Relaxed structures: Pnma BaCeO3(001) on P-4m2 InGaSb2(100) [zincblende (110)]

1 cell of BaCeO3(001) on 2 of InGaSb2(100), with [100] along [001]; the film is strained by +2.9% and +1.4% in the plane and −1.8% along its normal. The learned potential PET-MAD placed the film on the substrate, for up to three pairs of terminations. DFT then relaxed up to 6 Å on each side of the interface, with the rest of the substrate held and the rest of the film rigid, and the same atoms of each slab alone.

The interface (12 Ba, 12 Ce, 10 Ga, 10 In, 36 O and 20 Sb atoms), relaxed in r2SCAN+rVV10:
100
Lattice="0 6.3882 0 -8.8893 0 0 0 0 53.76" pbc="T T F"
Sb -6.674 4.46 7.352
Sb -2.229 4.46 7.352
In -4.452 5.939 8.103
In -0.007 5.939 8.103
Ga -6.662 3.246 9.735
Ga -2.217 3.246 9.735
Sb -8.886 1.752 9.794
Sb -4.441 1.752 9.794
In -4.445 0 12.012
In 0 0 12.012
Sb -6.667 4.681 12.012
Sb -2.222 4.681 12.012
Sb -4.445 1.708 14.234
Sb 0 1.708 14.234
Ga -6.667 3.194 14.234
Ga -2.222 3.194 14.234
In -4.445 0 16.457
In 0 0 16.457
Sb -6.667 4.681 16.457
Sb -2.222 4.681 16.457
Sb -4.445 1.708 18.679
Sb 0 1.708 18.679
Ga -6.667 3.194 18.679
Ga -2.222 3.194 18.679
In -4.445 0 20.901
In 0 0 20.901
Sb -6.667 4.681 20.901
Sb -2.222 4.681 20.901
Sb -4.449 1.717 23.117
Sb -0.004 1.704 23.126
Ga -6.677 3.194 23.123
Ga -2.222 3.194 23.122
Sb -6.676 4.677 25.331
Sb -2.228 4.677 25.33
In -4.452 6.377 25.322
In -0.007 0.003 25.357
Ga -6.676 3.161 27.541
Ga -2.238 3.16 27.54
Sb -4.455 1.517 27.652
Sb -0.01 1.56 27.673
O -6.661 4.233 29.09
O -2.258 4.233 29.088
Ce -6.692 6.154 30.221
Ce -2.233 6.154 30.218
Ba -4.463 3.261 30.457
Ba -0.016 3.281 30.55
O -0.014 5.947 30.528
O -4.459 5.947 30.679
O -6.814 1.582 31.489
O -2.109 1.574 31.498
O -6.813 4.78 32.039
O -2.107 4.775 32.026
O -4.464 3.044 33.065
Ba -0.012 6.281 33.218
Ce -6.654 2.935 33.362
Ce -2.271 2.943 33.359
Ba -4.458 5.978 33.354
O -0.017 2.825 33.639
O -6.321 1.118 34.658
O -2.624 1.173 34.695
O -2.621 4.364 35.043
O -6.312 4.31 35.079
O -0.015 5.997 35.932
Ba -4.464 2.767 36.338
Ce -6.685 6.133 36.397
Ce -2.241 6.133 36.397
Ba -0.016 3.114 36.458
O -4.468 6.27 36.864
O -7.056 1.56 37.724
O -1.849 1.505 37.759
O -1.865 4.706 38.103
O -7.055 4.758 38.136
O -4.469 3.066 38.995
Ba -0.017 6.304 39.399
Ce -6.686 2.94 39.46
Ce -2.24 2.939 39.46
Ba -4.463 5.964 39.517
O -0.015 2.816 39.927
O -6.321 1.118 40.78
O -2.624 1.173 40.817
O -6.312 4.31 41.201
O -2.621 4.364 41.165
O -0.017 5.977 42.087
Ba -4.457 2.784 42.496
Ba -0.015 3.186 42.54
Ce -6.681 6.137 42.554
Ce -2.237 6.144 42.555
O -4.463 6.346 43.036
O -6.98 1.74 43.649
O -1.927 1.736 43.661
O -6.919 4.793 44.291
O -2.002 4.787 44.282
O -4.46 3.119 45.419
Ce -6.729 2.675 45.551
Ce -2.189 2.674 45.558
Ba -4.46 5.881 45.62
Ba -0.018 5.898 45.79
O -0.017 3.195 45.96
O -6.63 0.839 46.392
O -2.291 0.835 46.399

The strained slab of Pnma BaCeO3(001) alone (12 Ba, 12 Ce and 36 O atoms), relaxed in r2SCAN+rVV10:
60
Lattice="0 6.3882 0 -8.8893 0 0 0 0 30.24" pbc="T T F"
O -6.654 4.084 6.637
O -2.28 4.083 6.63
O -0.02 0.042 7.188
Ba -4.468 2.753 7.47
Ba -0.022 2.805 7.454
Ce -6.728 5.918 7.499
Ce -2.203 5.918 7.492
O -4.465 6.261 7.642
O -6.832 1.55 8.738
O -2.101 1.544 8.747
O -6.989 4.874 9.386
O -1.929 4.868 9.371
O -4.466 3.144 10.054
Ce -6.672 2.929 10.52
Ce -2.258 2.936 10.516
Ba -4.461 5.971 10.537
Ba -0.018 6.345 10.496
O -0.02 2.755 10.888
O -6.324 1.102 11.848
O -2.627 1.156 11.885
O -2.624 4.347 12.233
O -6.315 4.294 12.269
O -0.018 5.98 13.123
Ba -4.467 2.751 13.528
Ba -0.019 3.097 13.649
Ce -6.688 6.116 13.588
Ce -2.244 6.117 13.588
O -4.471 6.253 14.054
O -7.059 1.544 14.914
O -1.852 1.489 14.95
O -7.058 4.742 15.326
O -1.868 4.69 15.294
O -4.472 3.049 16.185
Ba -0.02 6.287 16.589
Ce -6.689 2.924 16.651
Ce -2.243 2.922 16.651
Ba -4.466 5.947 16.707
O -0.018 2.8 17.118
O -6.324 1.102 17.971
O -2.627 1.156 18.008
O -6.315 4.294 18.392
O -2.624 4.347 18.356
O -0.02 5.961 19.278
Ba -4.46 2.768 19.686
Ba -0.018 3.17 19.73
Ce -6.684 6.121 19.744
Ce -2.24 6.128 19.746
O -4.466 6.329 20.227
O -6.983 1.724 20.84
O -1.93 1.719 20.852
O -6.922 4.776 21.481
O -2.006 4.771 21.473
O -4.463 3.102 22.609
Ce -6.732 2.659 22.742
Ce -2.192 2.657 22.749
Ba -4.463 5.865 22.811
Ba -0.021 5.882 22.981
O -0.02 3.179 23.151
O -6.633 0.823 23.583
O -2.293 0.819 23.59

The interface (12 Ba, 12 Ce, 10 Ga, 10 In, 36 O and 20 Sb atoms), relaxed in r2SCAN+rVV10:
100
Lattice="0 6.3882 0 -8.8893 0 0 0 0 53.76" pbc="T T F"
Sb -4.447 1.559 7.243
Sb -0.003 1.559 7.243
Ga -6.67 2.757 8.103
Ga -2.225 2.757 8.103
In -8.887 0.079 9.676
In -4.442 0.079 9.676
Sb -6.668 4.736 9.836
Sb -2.223 4.736 9.836
Sb -4.445 1.708 12.004
Sb 0 1.708 12.004
Ga -6.667 3.194 12.004
Ga -2.222 3.194 12.004
In -4.445 0 14.226
In 0 0 14.226
Sb -6.667 4.681 14.226
Sb -2.222 4.681 14.226
Sb -4.445 1.708 16.448
Sb 0 1.708 16.448
Ga -6.667 3.194 16.448
Ga -2.222 3.194 16.448
In -4.445 0 18.67
In 0 0 18.67
Sb -6.667 4.681 18.67
Sb -2.222 4.681 18.67
Sb -4.445 1.708 20.893
Sb 0 1.708 20.893
Ga -6.667 3.194 20.893
Ga -2.222 3.194 20.893
In -4.451 0.011 23.131
In 0 0.011 23.131
Sb -6.67 4.689 23.1
Sb -2.225 4.695 23.097
Ga -6.672 3.228 25.327
Ga -2.228 3.214 25.308
Sb -4.452 1.728 25.353
Sb -0.003 1.729 25.352
In -4.453 6.275 27.465
In -0.011 6.274 27.463
Sb -6.676 4.504 27.642
Sb -2.231 4.477 27.625
O -4.438 0.946 29.314
O -0.03 0.946 29.311
Ce -4.462 2.836 30.376
Ce -0.007 2.836 30.372
Ba -2.235 6.292 30.544
O -6.679 2.672 30.648
Ba -6.68 6.342 30.628
O -2.235 2.644 30.814
O -8.784 4.691 31.603
O -4.578 4.697 31.596
O -8.746 1.503 32.199
O -4.613 1.507 32.212
O -2.238 6.156 33.161
Ba -6.675 2.974 33.358
Ba -2.233 2.659 33.494
Ce -4.43 6.025 33.483
Ce -0.043 6.032 33.48
O -6.681 5.907 33.765
O -4.095 4.204 34.788
O -0.398 4.259 34.824
O -4.087 1.008 35.209
O -0.396 1.062 35.172
O -6.679 2.695 36.062
Ce -4.46 2.831 36.527
Ce -0.016 2.832 36.527
Ba -2.239 5.853 36.468
Ba -6.68 6.2 36.588
O -2.243 2.968 36.994
O -8.512 4.591 37.889
O -4.83 4.647 37.853
O -8.529 1.404 38.233
O -4.83 1.456 38.265
O -2.244 6.152 39.125
Ba -6.681 3.002 39.529
Ba -2.237 2.662 39.646
Ce -4.461 6.026 39.59
Ce -0.015 6.025 39.59
O -6.678 5.902 40.057
O -4.095 4.204 40.91
O -0.398 4.259 40.947
O -4.087 1.008 41.331
O -0.396 1.062 41.295
O -6.681 2.675 42.217
Ba -2.231 5.87 42.626
Ce -4.456 2.835 42.683
Ce -0.012 2.842 42.685
Ba -6.678 6.272 42.67
O -2.237 3.044 43.166
O -8.591 4.822 43.791
O -4.754 4.827 43.779
O -8.666 1.485 44.412
O -4.693 1.49 44.421
O -2.235 6.205 45.548
Ce -8.852 5.76 45.688
Ce -4.503 5.762 45.681
Ba -2.235 2.579 45.75
Ba -6.682 2.596 45.92
O -6.681 6.281 46.09
O -4.405 3.925 46.522
O -0.065 3.922 46.529

The interface (12 Ba, 12 Ce, 10 Ga, 10 In, 36 O and 20 Sb atoms), relaxed in r2SCAN+rVV10:
100
Lattice="0 6.3882 0 -8.8893 0 0 0 0 53.76" pbc="T T F"
Sb -6.674 4.46 7.272
Sb -2.229 4.46 7.272
In -4.452 5.939 8.022
In -0.007 5.939 8.022
Sb -8.886 1.752 9.714
Sb -4.441 1.752 9.714
Ga -6.662 3.246 9.654
Ga -2.217 3.246 9.654
In -4.445 0 11.931
In 0 0 11.931
Sb -6.667 4.681 11.931
Sb -2.222 4.681 11.931
Sb -4.445 1.708 14.154
Sb 0 1.708 14.154
Ga -6.667 3.194 14.154
Ga -2.222 3.194 14.154
In -4.445 0 16.376
In 0 0 16.376
Sb -6.667 4.681 16.376
Sb -2.222 4.681 16.376
Sb -4.445 1.708 18.598
Sb 0 1.708 18.598
Ga -6.667 3.194 18.598
Ga -2.222 3.194 18.598
In -4.445 0 20.821
In 0 0 20.821
Sb -6.667 4.681 20.821
Sb -2.222 4.681 20.821
Sb -4.448 1.708 23.046
Ga -6.674 3.189 23.038
Ga -2.223 3.189 23.039
Sb -0.004 1.7 23.053
Sb -6.672 4.67 25.249
Sb -2.229 4.669 25.252
In -4.45 6.375 25.259
In -0.006 6.376 25.28
Ga -6.669 3.151 27.453
Ga -2.24 3.15 27.457
Sb -4.454 1.515 27.594
Sb -0.008 1.552 27.596
O -6.651 4.216 28.999
O -2.264 4.214 29.006
Ce -6.699 6.127 30.143
Ce -2.219 6.131 30.144
Ba -4.458 3.292 30.42
Ba -0.018 3.228 30.498
O -0.018 5.894 30.452
O -4.464 5.973 30.611
O -2.059 1.424 31.627
O -6.871 1.396 31.656
O -6.796 4.63 31.816
O -2.136 4.654 31.836
O -4.464 2.861 33.014
Ba -0.002 6.117 33.157
Ce -6.655 2.997 33.34
Ce -2.27 2.993 33.337
Ba -4.455 6.256 33.266
O -0.019 3.032 33.622
O -6.321 4.784 34.639
O -2.624 4.729 34.676
O -2.622 1.538 35.024
O -6.313 1.592 35.06
O -0.016 6.293 35.914
Ba -4.465 3.135 36.32
Ba -0.017 2.788 36.44
Ce -6.686 6.157 36.379
Ce -2.242 6.156 36.379
O -4.469 6.02 36.846
O -7.057 4.341 37.705
O -1.849 4.397 37.741
O -7.056 1.144 38.117
O -1.865 1.195 38.085
O -4.47 2.836 38.977
Ce -6.687 2.962 39.442
Ce -2.241 2.963 39.442
Ba -0.018 5.986 39.381
Ba -4.464 6.326 39.498
O -0.015 3.086 39.909
O -2.624 4.729 40.799
O -6.321 4.784 40.762
O -2.622 1.538 41.147
O -6.313 1.592 41.183
O -0.022 6.003 42.068
Ce -6.684 6.195 42.523
Ce -2.236 6.193 42.526
Ba -4.441 2.98 42.56
Ba -0.004 3.093 42.563
O -4.466 6.365 43.053
O -7.257 1.519 43.898
O -1.726 1.58 43.858
O -6.869 4.63 44.092
O -2.057 4.67 44.125
O -4.457 3.077 45.397
Ce -6.746 2.639 45.628
Ce -2.161 2.648 45.637
Ba -4.444 5.877 45.627
Ba -0.005 5.962 45.572
O -0.013 3.29 46.004
O -6.591 0.818 46.483
O -2.288 0.812 46.473

The strained slab of Pnma BaCeO3(001) alone (12 Ba, 12 Ce and 36 O atoms), relaxed in r2SCAN+rVV10:
60
Lattice="0 6.3882 0 -8.8893 0 0 0 0 30.24" pbc="T T F"
O -6.693 4.133 6.495
O -2.226 4.134 6.506
O -0.019 0.16 7.162
Ba -4.458 3.069 7.436
Ce -6.76 5.929 7.439
Ce -2.167 5.937 7.441
Ba -0.02 2.905 7.566
O -4.464 5.846 7.743
O -6.742 1.377 8.91
O -2.195 1.41 8.876
O -7.248 4.667 9.132
O -1.708 4.7 9.158
O -4.469 3.189 10.051
Ce -6.675 2.991 10.53
Ce -2.259 2.987 10.526
Ba -4.454 6.184 10.477
Ba -0.006 6.262 10.47
O -0.024 2.726 10.888
O -2.628 4.716 11.887
O -6.325 4.771 11.85
O -2.625 1.526 12.235
O -6.316 1.579 12.271
O -0.019 6.28 13.125
Ba -4.468 3.122 13.531
Ce -6.689 6.145 13.59
Ce -2.245 6.144 13.59
Ba -0.02 2.776 13.651
O -4.472 6.008 14.056
O -7.06 4.329 14.916
O -1.853 4.384 14.952
O -7.059 1.131 15.328
O -1.869 1.183 15.296
O -4.473 2.823 16.188
Ba -0.021 5.974 16.592
Ce -6.69 2.949 16.653
Ce -2.244 2.95 16.653
Ba -4.467 6.314 16.709
O -0.019 3.073 17.12
O -2.628 4.716 18.01
O -6.325 4.771 17.973
O -2.625 1.526 18.358
O -6.316 1.579 18.394
O -0.026 5.99 19.278
Ce -6.687 6.182 19.734
Ce -2.24 6.181 19.737
Ba -4.444 2.967 19.771
Ba -0.007 3.08 19.774
O -4.469 6.353 20.264
O -7.26 1.507 21.109
O -1.729 1.567 21.069
O -6.872 4.618 21.303
O -2.06 4.657 21.336
O -4.46 3.064 22.608
Ce -6.749 2.627 22.839
Ce -2.164 2.636 22.848
Ba -4.447 5.865 22.838
Ba -0.009 5.949 22.783
O -0.016 3.278 23.215
O -6.595 0.805 23.694
O -2.291 0.8 23.684
